Relaxed structures from a DFT study of atomic Ni adsorbed on Al/Ni-terminated NiAl(110) precovered with 6.4 O per nm²

They can include metastable forms and reference structures, such as a clean host or a free molecule. Learned potentials proposed many of the starting structures, and made any amorphous part.

A slab (Al32Ni33O6), relaxed in rev-vdW-DF2 with the first 32 atoms held:
71
Lattice="9.9787 0 0 -3.3262 9.408 0 0 0 20" pbc="T T F"
Ni 0 0 6
Al 2.495 0 6
Ni 4.989 0 6
Al 7.484 0 6
Al -0.832 2.352 6
Ni 1.663 2.352 6
Al 4.158 2.352 6
Ni 6.652 2.352 6
Ni -1.663 4.704 6
Al 0.832 4.704 6
Ni 3.326 4.704 6
Al 5.821 4.704 6
Al -2.495 7.056 6
Ni 0 7.056 6
Al 2.495 7.056 6
Ni 4.989 7.056 6
Al 0.832 1.176 8.037
Ni 3.326 1.176 8.037
Al 5.821 1.176 8.037
Ni 8.316 1.176 8.037
Ni 0 3.528 8.037
Al 2.495 3.528 8.037
Ni 4.989 3.528 8.037
Al 7.484 3.528 8.037
Al -0.832 5.88 8.037
Ni 1.663 5.88 8.037
Al 4.158 5.88 8.037
Ni 6.653 5.88 8.037
Ni -1.663 8.232 8.037
Al 0.832 8.232 8.037
Ni 3.326 8.232 8.037
Al 5.821 8.232 8.037
Al 2.469 0.018 10.033
Al 7.466 0.012 10.03
Al 4.116 2.36 10.01
Al 9.118 2.373 10.049
Al 0.814 4.717 10.03
Al 5.783 4.731 10.02
Al 2.491 7.059 10.012
Al 7.463 7.093 10.01
Ni 9.957 0.025 10.111
Ni 6.606 2.349 10.086
Ni 1.632 2.364 10.111
Ni -1.675 4.749 10.086
Ni 3.309 4.717 10.088
Ni 0.012 7.088 10.069
Ni 4.971 7.068 10.088
Ni 1.637 9.386 10.069
Ni 3.19 1.284 11.911
Ni 4.923 3.517 11.906
Ni 6.641 5.946 11.906
Ni 1.542 6.003 11.877
Ni -1.811 8.325 11.911
Ni 3.17 8.305 11.877
Ni 8.081 1.3 11.951
Ni -0.195 3.708 11.951
Al 7.394 3.592 12.133
Al 5.703 1.24 12.263
Al -0.931 5.97 12.262
Al 0.73 1.248 12.427
Al 2.451 3.573 12.465
Al 0.753 8.288 12.462
Al 5.764 8.259 12.465
Al 4.21 5.843 12.618
O 4.412 0.459 13.24
O 9.314 0.457 13.215
O 1.011 2.826 13.215
O 2.67 5.176 13.213
O -0.625 7.448 13.24
O 4.326 7.518 13.213
Ni 6.019 4.563 13.733

A slab (Al32Ni33O6), relaxed in rev-vdW-DF2 with the first 32 atoms held:
71
Lattice="9.9787 0 0 -3.3262 9.408 0 0 0 20" pbc="T T F"
Ni 0 0 6
Al 2.495 0 6
Ni 4.989 0 6
Al 7.484 0 6
Al -0.832 2.352 6
Ni 1.663 2.352 6
Al 4.158 2.352 6
Ni 6.652 2.352 6
Ni -1.663 4.704 6
Al 0.832 4.704 6
Ni 3.326 4.704 6
Al 5.821 4.704 6
Al -2.495 7.056 6
Ni 0 7.056 6
Al 2.495 7.056 6
Ni 4.989 7.056 6
Al 0.832 1.176 8.037
Ni 3.326 1.176 8.037
Al 5.821 1.176 8.037
Ni 8.316 1.176 8.037
Ni 0 3.528 8.037
Al 2.495 3.528 8.037
Ni 4.989 3.528 8.037
Al 7.484 3.528 8.037
Al -0.832 5.88 8.037
Ni 1.663 5.88 8.037
Al 4.158 5.88 8.037
Ni 6.653 5.88 8.037
Ni -1.663 8.232 8.037
Al 0.832 8.232 8.037
Ni 3.326 8.232 8.037
Al 5.821 8.232 8.037
Al 2.472 0.037 10.011
Al 7.48 0.003 10.012
Al 4.131 2.37 10.034
Al 9.128 2.365 10.03
Al 0.802 4.725 10.049
Al 5.778 4.712 10.01
Al 2.477 7.07 10.03
Al 7.446 7.083 10.019
Ni 5.001 0.033 10.069
Ni 9.959 0.013 10.088
Ni 6.625 2.33 10.069
Ni 1.641 2.378 10.111
Ni 3.294 4.716 10.111
Ni 8.269 4.702 10.085
Ni -0.013 7.101 10.085
Ni 4.971 7.07 10.088
Ni 3.176 1.27 11.912
Ni 8.157 1.25 11.877
Ni 4.85 3.638 11.912
Ni 6.586 5.872 11.906
Ni -1.678 8.295 11.908
Ni 3.205 8.357 11.878
Ni -0.236 3.653 11.951
Ni 1.467 6.061 11.951
Al -0.922 5.944 12.136
Al 7.364 3.594 12.261
Al 0.731 8.323 12.26
Al 2.392 3.601 12.427
Al 0.773 1.204 12.464
Al 5.74 1.233 12.463
Al 4.113 5.927 12.464
Al 5.873 8.197 12.625
O 4.362 0.393 13.239
O 9.313 0.465 13.213
O 0.997 2.811 13.214
O 6.073 2.813 13.239
O 2.673 5.18 13.215
O 4.331 7.53 13.214
Ni -2.3 6.91 13.736

A slab (Al32Ni33O6), relaxed in rev-vdW-DF2 with the first 32 atoms held:
71
Lattice="9.9787 0 0 -3.3262 9.408 0 0 0 20" pbc="T T F"
Ni 0 0 6
Al 2.495 0 6
Ni 4.989 0 6
Al 7.484 0 6
Al -0.832 2.352 6
Ni 1.663 2.352 6
Al 4.158 2.352 6
Ni 6.652 2.352 6
Ni -1.663 4.704 6
Al 0.832 4.704 6
Ni 3.326 4.704 6
Al 5.821 4.704 6
Al -2.495 7.056 6
Ni 0 7.056 6
Al 2.495 7.056 6
Ni 4.989 7.056 6
Al 0.832 1.176 8.037
Ni 3.326 1.176 8.037
Al 5.821 1.176 8.037
Ni 8.316 1.176 8.037
Ni 0 3.528 8.037
Al 2.495 3.528 8.037
Ni 4.989 3.528 8.037
Al 7.484 3.528 8.037
Al -0.832 5.88 8.037
Ni 1.663 5.88 8.037
Al 4.158 5.88 8.037
Ni 6.653 5.88 8.037
Ni -1.663 8.232 8.037
Al 0.832 8.232 8.037
Ni 3.326 8.232 8.037
Al 5.821 8.232 8.037
Al 2.478 0.011 10.037
Al 4.147 2.358 10.03
Al 0.861 4.713 10.001
Al 5.83 4.698 10.021
Al 2.488 7.061 9.98
Al 7.475 7.064 10.03
Al 4.16 9.378 10.002
Ni 4.94 0.001 10.086
Al -0.809 2.336 10.104
Ni 1.676 2.346 10.148
Ni 6.624 2.329 10.075
Ni -1.651 4.739 10.075
Ni 3.359 4.711 10.058
Ni 4.995 7.022 10.058
Ni -0.016 7.101 10.086
Ni -3.316 9.398 10.149
Ni 3.343 1.175 11.902
Ni 5.123 3.439 11.919
Ni 6.781 5.785 11.918
Ni 1.728 5.93 11.864
Ni -1.656 8.217 11.902
Ni 3.301 8.154 11.863
Ni 8.127 1.066 11.96
Ni 0.042 3.743 11.96
Al 7.51 3.51 12.092
Al 5.831 1.117 12.297
Al -0.771 5.892 12.296
Al 0.681 1.284 12.529
Al 4.108 5.916 12.519
Al 2.406 3.624 12.553
Al 0.944 8.152 12.632
Al 5.702 8.284 12.551
O 2.148 2.01 13.226
O 3.935 4.277 13.201
O 5.597 6.627 13.201
O -2.841 9.068 13.225
O 4.574 0.358 13.301
O -0.476 7.329 13.302
Ni 8.881 2.539 13.646

A slab (Al32Ni33O6), relaxed in rev-vdW-DF2 with the first 32 atoms held:
71
Lattice="9.9787 0 0 -3.3262 9.408 0 0 0 20" pbc="T T F"
Ni 0 0 6
Al 2.495 0 6
Ni 4.989 0 6
Al 7.484 0 6
Al -0.832 2.352 6
Ni 1.663 2.352 6
Al 4.158 2.352 6
Ni 6.652 2.352 6
Ni -1.663 4.704 6
Al 0.832 4.704 6
Ni 3.326 4.704 6
Al 5.821 4.704 6
Al -2.495 7.056 6
Ni 0 7.056 6
Al 2.495 7.056 6
Ni 4.989 7.056 6
Al 0.832 1.176 8.037
Ni 3.326 1.176 8.037
Al 5.821 1.176 8.037
Ni 8.316 1.176 8.037
Ni 0 3.528 8.037
Al 2.495 3.528 8.037
Ni 4.989 3.528 8.037
Al 7.484 3.528 8.037
Al -0.832 5.88 8.037
Ni 1.663 5.88 8.037
Al 4.158 5.88 8.037
Ni 6.653 5.88 8.037
Ni -1.663 8.232 8.037
Al 0.832 8.232 8.037
Ni 3.326 8.232 8.037
Al 5.821 8.232 8.037
Al 7.462 0.039 10.016
Al 4.156 2.357 10.038
Al 9.138 2.355 10.018
Al 0.807 4.703 9.981
Al 5.804 4.724 10.036
Al 7.473 7.059 10.015
Al -0.83 9.403 10.028
Ni 0.026 0.012 10.076
Ni 1.654 2.323 10.089
Ni 6.661 2.38 10.11
Ni 3.304 4.687 10.082
Ni 8.269 4.726 10.068
Ni -0.006 7.044 10.089
Al 2.454 7.076 10.062
Ni 4.985 7.098 10.078
Ni 4.947 0.018 10.152
Ni -0.066 3.596 11.844
Ni 3.245 1.22 11.908
Ni 8.229 1.273 11.931
Ni 4.812 3.659 11.929
Ni 1.57 5.745 11.948
Ni 6.496 6.038 11.943
Ni -1.775 8.287 11.865
Ni 3.391 8.295 11.92
Al 4.096 5.93 12.119
Al 2.401 3.578 12.316
Al 5.765 8.304 12.279
Al 0.751 1.23 12.407
Al 7.45 3.574 12.444
Al 5.822 1.18 12.484
Al -0.799 5.853 12.554
Al 0.923 8.17 12.571
O 4.434 0.392 13.25
O 6.02 2.807 13.194
O 7.682 5.164 13.224
O -0.622 7.509 13.185
O 9.423 0.362 13.263
O 1.985 2.149 13.291
Ni 2.692 6.867 13.688

A slab (Al32Ni32O6), relaxed in rev-vdW-DF2 with the first 32 atoms held:
70
Lattice="9.9787 0 0 -3.3262 9.408 0 0 0 20" pbc="T T F"
Ni 0 0 6
Al 2.495 0 6
Ni 4.989 0 6
Al 7.484 0 6
Al -0.832 2.352 6
Ni 1.663 2.352 6
Al 4.158 2.352 6
Ni 6.652 2.352 6
Ni -1.663 4.704 6
Al 0.832 4.704 6
Ni 3.326 4.704 6
Al 5.821 4.704 6
Al -2.495 7.056 6
Ni 0 7.056 6
Al 2.495 7.056 6
Ni 4.989 7.056 6
Al 0.832 1.176 8.037
Ni 3.326 1.176 8.037
Al 5.821 1.176 8.037
Ni 8.316 1.176 8.037
Ni 0 3.528 8.037
Al 2.495 3.528 8.037
Ni 4.989 3.528 8.037
Al 7.484 3.528 8.037
Al -0.832 5.88 8.037
Ni 1.663 5.88 8.037
Al 4.158 5.88 8.037
Ni 6.653 5.88 8.037
Ni -1.663 8.232 8.037
Al 0.832 8.232 8.037
Ni 3.326 8.232 8.037
Al 5.821 8.232 8.037
Al 2.473 0.016 10.038
Al 7.47 0.021 10.041
Al 4.124 2.368 10.02
Al 0.808 4.71 10.041
Al 5.788 4.727 9.99
Al 2.483 7.064 10.019
Al 7.458 7.082 10.021
Ni 9.963 0.018 10.107
Ni 1.641 2.361 10.107
Ni 6.62 2.353 10.069
Al 9.121 2.37 10.054
Ni 3.3 4.721 10.07
Ni 8.304 4.734 10.069
Ni 0.007 7.082 10.07
Ni 4.964 7.076 10.07
Ni 1.641 9.393 10.07
Ni 3.197 1.292 11.911
Ni 4.972 3.582 11.874
Ni 6.595 5.878 11.874
Ni 1.544 5.996 11.884
Ni -1.815 8.315 11.911
Ni 3.177 8.306 11.884
Ni 8.075 1.336 11.964
Ni -0.231 3.702 11.964
Al 7.346 3.626 12.214
Al 5.704 1.264 12.26
Al -0.954 5.961 12.26
Al 0.732 1.246 12.43
Al 2.438 3.561 12.448
Al 5.771 8.275 12.448
Al 4.188 5.859 12.516
Al 0.758 8.284 12.465
O 4.417 0.462 13.23
O 9.305 0.469 13.21
O 0.997 2.831 13.21
O 2.706 5.151 13.2
O -0.626 7.442 13.23
O 4.362 7.492 13.2
